Relaxed surfaces of MgCaO2 (R-3m)

Miller indices refer to the conventional cell with roughly a = 3.2 Å, c = 15.9 Å. A slab's termination, or an adsorbate's site, needn't be the most stable one. Unless it was free, the lattice is the bulk crystal's, which may come from another functional.

A (10-14) slab (4 Ca, 4 Mg and 8 O atoms), relaxed in r2SCAN:
16
Lattice="3.1871 0 0 0 6.389 0 0 0 21.9355" pbc="T T F"
Ca 1.594 1.579 7.471
O 0 3.325 7.546
O 0 6.279 7.645
Mg 1.594 4.833 7.731
Mg 0 0.02 9.823
Ca 0 3.166 9.833
O 1.594 4.909 9.797
O 1.594 1.472 9.856
O 0 0.118 12.079
Mg 1.594 1.57 12.113
O 0 3.07 12.138
Ca 1.594 4.812 12.102
Mg 0 3.146 14.205
O 1.594 1.7 14.291
O 1.594 4.654 14.389
Ca 0 0.011 14.465

A (10-14) slab with F added as an adsorbate (8 Ca, 1 F, 8 Mg and 16 O atoms, net moment 1 μB), relaxed in r2SCAN with the first 16 atoms held:
33
Lattice="6.3741 0 0 0 6.389 0 0 0 21.9355" pbc="T T F"
Ca 1.594 1.579 6.221
Ca 4.781 1.579 6.221
O 0 3.325 6.296
O 3.187 3.325 6.296
O 0 6.279 6.395
O 3.187 6.279 6.395
Mg 1.594 4.833 6.481
Mg 4.781 4.833 6.481
O 1.594 4.909 8.547
O 4.781 4.909 8.547
Mg 0 0.02 8.573
Mg 3.187 0.02 8.573
O 1.594 1.472 8.606
O 4.781 1.472 8.606
Ca 0 3.166 8.583
Ca 3.187 3.166 8.583
Mg 1.593 1.572 10.836
Ca 1.593 4.806 10.842
O 0.022 0.121 10.863
O 3.165 0.12 10.863
Mg 4.78 1.557 10.871
O 3.226 3.082 10.871
O 6.335 3.081 10.871
Ca 4.78 4.853 10.865
O 1.593 1.874 12.908
Mg 3.286 3.12 12.941
Mg 6.273 3.12 12.941
O 4.78 1.67 13.066
O 1.593 4.346 13.106
O 4.78 4.641 13.157
Ca 0.002 6.385 13.416
Ca 3.185 6.385 13.416
F 1.593 6.375 14.897

A (10-14) slab with F added as an adsorbate (8 Ca, 1 F, 8 Mg and 16 O atoms, net moment 1 μB), relaxed in r2SCAN with the first 16 atoms held:
33
Lattice="6.3741 0 0 0 6.389 0 0 0 21.9355" pbc="T T F"
Ca 1.594 1.579 6.221
Ca 4.781 1.579 6.221
O 0 3.325 6.296
O 3.187 3.325 6.296
O 0 6.279 6.395
O 3.187 6.279 6.395
Mg 1.594 4.833 6.481
Mg 4.781 4.833 6.481
O 1.594 4.909 8.547
O 4.781 4.909 8.547
Mg 0 0.02 8.573
Mg 3.187 0.02 8.573
O 1.594 1.472 8.606
O 4.781 1.472 8.606
Ca 0 3.166 8.583
Ca 3.187 3.166 8.583
O 0.012 0.121 10.819
O 3.181 0.109 10.823
Mg 1.566 1.557 10.751
Mg 4.787 1.562 10.878
O 0.013 3.061 10.914
O 3.194 3.084 10.872
Ca 1.588 4.804 10.886
Ca 4.812 4.82 10.852
O 1.829 1.625 12.845
O 4.73 1.661 12.946
Mg 3.268 3.151 12.931
Mg 6.319 3.172 13.109
O 1.64 4.63 13.16
O 4.826 4.643 13.157
Ca 0.035 0.071 13.32
Ca 3.273 6.295 13.291
F 0.493 1.945 14.59

A (10-14) slab with F added as an adsorbate (8 Ca, 1 F, 8 Mg and 16 O atoms, net moment 1 μB), relaxed in r2SCAN with the first 16 atoms held:
33
Lattice="6.3741 0 0 0 6.389 0 0 0 21.9355" pbc="T T F"
Ca 1.594 1.579 6.221
Ca 4.781 1.579 6.221
O 0 3.325 6.296
O 3.187 3.325 6.296
O 0 6.279 6.395
O 3.187 6.279 6.395
Mg 1.594 4.833 6.481
Mg 4.781 4.833 6.481
O 1.594 4.909 8.547
O 4.781 4.909 8.547
Mg 0 0.02 8.573
Mg 3.187 0.02 8.573
O 1.594 1.472 8.606
O 4.781 1.472 8.606
Ca 0 3.166 8.583
Ca 3.187 3.166 8.583
O 0.011 0.122 10.822
O 3.177 0.124 10.819
Mg 1.592 1.521 10.761
Mg 4.778 1.561 10.911
O 3.188 3.06 10.896
O 6.361 3.065 10.897
Ca 1.591 4.816 10.867
Ca 4.778 4.863 10.861
O 1.588 1.869 12.902
O 4.776 1.714 13.05
Mg 3.25 3.204 12.965
Mg 6.304 3.208 12.967
O 1.591 4.6 13.089
O 4.774 4.665 13.157
Ca 0.014 6.382 13.39
Ca 3.16 6.378 13.4
F 1.579 0.556 14.85

A (10-14) slab (8 Ca, 8 Mg and 16 O atoms), relaxed in HSE06+D4 with the first 16 atoms held:
32
Lattice="6.3741 0 0 0 6.389 0 0 0 21.9355" pbc="T T F"
Ca 1.594 1.579 6.221
Ca 4.781 1.579 6.221
O 0 3.325 6.296
O 3.187 3.325 6.296
O 0 6.279 6.395
O 3.187 6.279 6.395
Mg 1.594 4.833 6.481
Mg 4.781 4.833 6.481
O 1.594 4.909 8.547
O 4.781 4.909 8.547
Mg 0 0.02 8.573
Mg 3.187 0.02 8.573
O 1.594 1.472 8.606
O 4.781 1.472 8.606
Ca 0 3.166 8.583
Ca 3.187 3.166 8.583
O 0 0.116 10.807
O 3.187 0.116 10.807
Mg 1.594 1.568 10.84
Mg 4.781 1.568 10.84
Ca 1.594 4.815 10.834
Ca 4.781 4.815 10.834
O 0 3.074 10.869
O 3.187 3.074 10.869
Mg 0 3.144 12.917
Mg 3.187 3.144 12.917
O 1.594 1.698 13.007
O 4.781 1.698 13.007
O 1.594 4.658 13.108
O 4.781 4.658 13.108
Ca 0 0.012 13.175
Ca 3.187 0.012 13.175

A (10-14) slab with F added as an adsorbate (8 Ca, 1 F, 8 Mg and 16 O atoms, net moment 1 μB), relaxed in HSE06+D4 with the first 16 atoms held:
33
Lattice="6.3741 0 0 0 6.389 0 0 0 21.9355" pbc="T T F"
Ca 1.594 1.579 6.221
Ca 4.781 1.579 6.221
O 0 3.325 6.296
O 3.187 3.325 6.296
O 0 6.279 6.395
O 3.187 6.279 6.395
Mg 1.594 4.833 6.481
Mg 4.781 4.833 6.481
O 1.594 4.909 8.547
O 4.781 4.909 8.547
Mg 0 0.02 8.573
Mg 3.187 0.02 8.573
O 1.594 1.472 8.606
O 4.781 1.472 8.606
Ca 0 3.166 8.583
Ca 3.187 3.166 8.583
Mg 1.593 1.574 10.814
Mg 4.78 1.558 10.838
O 3.232 3.084 10.846
O 6.328 3.084 10.846
Ca 1.593 4.803 10.826
Ca 4.78 4.86 10.845
O 0.026 0.119 10.851
O 3.161 0.118 10.851
O 1.593 1.897 12.876
Mg 3.299 3.119 12.898
Mg 6.261 3.119 12.898
O 4.78 1.671 13.036
O 1.593 4.296 13.072
O 4.78 4.647 13.125
Ca 3.191 0.007 13.388
Ca 6.37 0.008 13.388
F 1.593 6.369 14.856
